Relaxed surfaces of ZrSc2Hf2N5 (I4/mmm)

Miller indices refer to the conventional cell with roughly a = 3.2 Å, c = 22.6 Å. A slab's termination, or an adsorbate's site, needn't be the most stable one. Unless it was free, the lattice is the bulk crystal's, which may come from another functional.

A (001) slab with H added as an adsorbate (1 H, 8 Hf, 20 N, 8 Sc and 4 Zr atoms), relaxed in r2SCAN with the first 24 atoms held:
41
Lattice="6.3974 0 0 0 6.3974 0 0 0 24.0052" pbc="T T F"
N 0 0 6.21
N 3.199 0 6.21
N 0 3.199 6.21
N 3.199 3.199 6.21
Hf 1.599 1.599 6.354
Hf 4.798 1.599 6.354
Hf 1.599 4.798 6.354
Hf 4.798 4.798 6.354
N 1.599 1.599 8.427
N 4.798 1.599 8.427
N 1.599 4.798 8.427
N 4.798 4.798 8.427
Sc 0 0 8.534
Sc 3.199 0 8.534
Sc 0 3.199 8.534
Sc 3.199 3.199 8.534
N 0 0 10.748
N 3.199 0 10.748
Sc 1.599 1.599 10.687
Sc 4.798 1.599 10.687
N 0 3.199 10.748
N 3.199 3.199 10.748
Sc 1.599 4.798 10.687
Sc 4.798 4.798 10.687
Hf 0.016 0.016 12.938
Hf 3.183 0.016 12.938
Hf 0.016 3.183 12.938
Hf 3.183 3.183 12.938
N 1.599 1.599 12.955
N 4.798 1.599 12.961
N 1.599 4.798 12.961
N 4.798 4.798 12.978
Zr 4.798 1.599 15.175
N 3.203 3.203 15.248
N 6.393 3.203 15.248
Zr 1.599 4.798 15.175
Zr 4.798 4.798 15.154
N 3.203 6.393 15.248
N 6.393 6.393 15.248
Zr 1.599 1.599 15.419
H 1.599 1.599 17.341

A (001) slab with H added as an adsorbate (1 H, 8 Hf, 20 N, 8 Sc and 4 Zr atoms), relaxed in r2SCAN with the first 24 atoms held:
41
Lattice="6.3974 0 0 0 6.3974 0 0 0 24.0052" pbc="T T F"
N 0 0 6.208
N 3.199 0 6.208
N 0 3.199 6.208
N 3.199 3.199 6.208
Zr 1.599 1.599 6.353
Zr 4.798 1.599 6.353
Zr 1.599 4.798 6.353
Zr 4.798 4.798 6.353
Hf 0 0 8.56
Hf 3.199 0 8.56
N 1.599 1.599 8.565
N 4.798 1.599 8.565
Hf 0 3.199 8.56
Hf 3.199 3.199 8.56
N 1.599 4.798 8.565
N 4.798 4.798 8.565
N 0 0 10.758
N 3.199 0 10.758
Sc 1.599 1.599 10.818
Sc 4.798 1.599 10.818
N 0 3.199 10.758
N 3.199 3.199 10.758
Sc 1.599 4.798 10.818
Sc 4.798 4.798 10.818
Sc 0.023 0.023 12.983
Sc 3.176 0.023 12.983
N 1.599 1.599 13.049
Sc 0.023 3.176 12.983
Sc 3.176 3.176 12.983
N 4.798 1.599 13.093
N 1.599 4.798 13.093
N 4.798 4.798 13.076
Hf 4.798 4.798 15.129
Hf 4.798 1.599 15.169
Hf 1.599 4.798 15.169
N 3.211 3.211 15.256
N 6.385 3.211 15.256
N 3.211 6.385 15.256
N 6.385 6.385 15.256
Hf 1.599 1.599 15.369
H 1.599 1.599 17.274

A (110) slab (8 Hf, 20 N, 8 Sc and 4 Zr atoms), relaxed in r2SCAN:
40
Lattice="4.5237 0 0 -2.2618 11.3111 0 0 0 21.7855" pbc="T T F"
N 2.262 0 7.436
N 0 2.296 7.515
N 2.262 4.491 7.504
N 0 6.82 7.504
N 2.262 9.016 7.515
Zr 0 0 7.578
Hf 2.262 2.324 7.621
Sc 0 4.555 7.578
Sc 2.262 6.756 7.578
Hf 0 8.987 7.621
N 0 0 9.63
N 2.262 2.324 9.69
N 0 4.514 9.732
N 2.262 6.797 9.732
N 0 8.987 9.69
Zr 2.262 0 9.842
Hf 0 2.306 9.822
Sc 2.262 4.576 9.789
Sc 0 6.735 9.789
Hf 2.262 9.005 9.822
Zr 0 0 11.944
Hf 2.262 2.306 11.964
Sc 0 4.576 11.996
Sc 2.262 6.735 11.996
Hf 0 9.005 11.964
N 0 2.324 12.095
N 2.262 4.514 12.053
N 0 6.797 12.053
N 2.262 8.987 12.095
N 2.262 0 12.155
Zr 2.262 0 14.207
Hf 0 2.324 14.164
Sc 2.262 4.555 14.207
Sc 0 6.756 14.207
Hf 2.262 8.987 14.164
N 0 0 14.35
N 2.262 2.296 14.271
N 0 4.491 14.281
N 2.262 6.82 14.281
N 0 9.016 14.271

A (110) slab with H added as an adsorbate (1 H, 16 Hf, 40 N, 16 Sc and 8 Zr atoms), relaxed in r2SCAN with the first 40 atoms held:
81
Lattice="9.0473 0 0 -2.2618 11.3111 0 0 0 21.7855" pbc="T T F"
N 2.262 0 6.186
N 6.785 0 6.186
Zr 0 0 6.328
Zr 4.524 0 6.328
N 0 2.296 6.265
N 4.524 2.296 6.265
N 2.262 4.491 6.254
N 6.785 4.491 6.254
Sc 0 4.555 6.328
Sc 4.524 4.555 6.328
N 0 6.82 6.254
Sc 2.262 6.756 6.328
N 4.524 6.82 6.254
Sc 6.785 6.756 6.328
N 2.262 9.016 6.265
N 6.785 9.016 6.265
Hf 2.262 2.324 6.371
Hf 6.785 2.324 6.371
Hf 0 8.987 6.371
Hf 4.524 8.987 6.371
N 0 0 8.38
N 4.524 0 8.38
N 2.262 2.324 8.44
N 6.785 2.324 8.44
N 0 8.987 8.44
N 4.524 8.987 8.44
N 0 4.514 8.482
N 4.524 4.514 8.482
Sc 2.262 4.576 8.539
Sc 6.785 4.576 8.539
Sc 0 6.735 8.539
Sc 4.524 6.735 8.539
N 2.262 6.797 8.482
N 6.785 6.797 8.482
Zr 2.262 0 8.592
Zr 6.785 0 8.592
Hf 0 2.306 8.572
Hf 4.524 2.306 8.572
Hf 2.262 9.005 8.572
Hf 6.785 9.005 8.572
Hf 2.262 2.297 10.712
Hf 6.785 2.299 10.712
Sc 0.002 4.576 10.749
Sc 4.522 4.579 10.749
Sc 6.786 6.74 10.748
Hf 0.035 9.002 10.725
Hf 4.488 9.003 10.725
Zr 2.262 11.294 10.696
Zr 6.785 11.307 10.687
N 0 2.323 10.848
N 4.523 2.323 10.845
N 2.262 4.511 10.802
N 6.785 4.512 10.804
N 0.002 6.799 10.81
Sc 2.262 6.765 10.766
N 4.522 6.799 10.81
N 2.262 8.995 10.837
N 6.786 8.989 10.847
N 0.001 11.306 10.913
N 4.523 11.308 10.914
Hf 0 2.324 12.917
Hf 4.523 2.328 12.913
Hf 6.785 8.983 12.911
N 4.523 0.02 13.038
N 2.263 2.287 13.015
N 6.785 2.289 13.017
N 0 4.486 13.028
N 4.524 4.493 13.026
Sc 2.262 4.562 12.958
Sc 6.785 4.558 12.959
Sc 0 6.752 12.971
N 2.262 6.799 13.018
Sc 4.524 6.752 12.971
N 6.785 6.821 13.029
N -0.011 9.022 12.996
N 4.534 9.022 12.996
Zr 0.007 11.305 12.97
Zr 4.517 11.305 12.97
N -2.261 11.305 13.09
Hf 2.262 8.968 13.15
H 2.263 9.106 15.061

A (110) slab with H added as an adsorbate (1 H, 16 Hf, 40 N, 16 Sc and 8 Zr atoms), relaxed in r2SCAN with the first 40 atoms held:
81
Lattice="9.0473 0 0 -2.2618 11.3111 0 0 0 21.7855" pbc="T T F"
N 2.262 0 6.186
N 6.785 0 6.186
Zr 0 0 6.328
Zr 4.524 0 6.328
N 0 2.296 6.265
N 4.524 2.296 6.265
N 2.262 4.491 6.254
N 6.785 4.491 6.254
Sc 0 4.555 6.328
Sc 4.524 4.555 6.328
N 0 6.82 6.254
Sc 2.262 6.756 6.328
N 4.524 6.82 6.254
Sc 6.785 6.756 6.328
N 2.262 9.016 6.265
N 6.785 9.016 6.265
Hf 2.262 2.324 6.371
Hf 6.785 2.324 6.371
Hf 0 8.987 6.371
Hf 4.524 8.987 6.371
N 0 0 8.38
N 4.524 0 8.38
N 2.262 2.324 8.44
N 6.785 2.324 8.44
N 0 8.987 8.44
N 4.524 8.987 8.44
N 0 4.514 8.482
N 4.524 4.514 8.482
Sc 2.262 4.576 8.539
Sc 6.785 4.576 8.539
Sc 0 6.735 8.539
Sc 4.524 6.735 8.539
N 2.262 6.797 8.482
N 6.785 6.797 8.482
Zr 2.262 0 8.592
Zr 6.785 0 8.592
Hf 0 2.306 8.572
Hf 4.524 2.306 8.572
Hf 2.262 9.005 8.572
Hf 6.785 9.005 8.572
Zr 0.026 0 10.695
Zr 4.498 0 10.695
Hf 2.262 2.269 10.726
Hf 6.785 2.298 10.713
Sc 0.003 4.571 10.75
Sc 4.52 4.573 10.75
Sc 2.259 6.74 10.75
Sc 6.789 6.738 10.75
Hf 0 9.042 10.726
Hf 4.524 9.013 10.713
N 2.262 4.511 10.806
N 6.785 4.511 10.807
N 0 6.8 10.806
N 4.524 6.8 10.807
N 2.262 0 10.91
N 6.785 0 10.912
N 0 2.32 10.852
N 4.523 2.32 10.853
N 2.261 8.991 10.853
N 6.786 8.991 10.853
Hf 0.001 2.322 12.925
Hf 4.523 2.323 12.925
Hf 2.261 8.987 12.925
Hf 6.787 8.987 12.926
Zr 6.785 0 12.958
N 2.262 2.29 12.992
N 6.786 2.29 13.023
N 0.002 4.488 13.027
N 4.522 4.489 13.029
Sc 2.262 4.556 12.957
Sc 6.785 4.556 12.962
Sc 0 6.754 12.957
N 2.26 6.821 13.027
Sc 4.524 6.755 12.962
N 6.787 6.821 13.03
N 0.001 9.017 12.993
N 4.524 9.02 13.023
N 6.779 11.31 13.05
N 4.53 -0.001 13.05
Zr 0 11.308 13.194
H 2.261 0.003 15.152
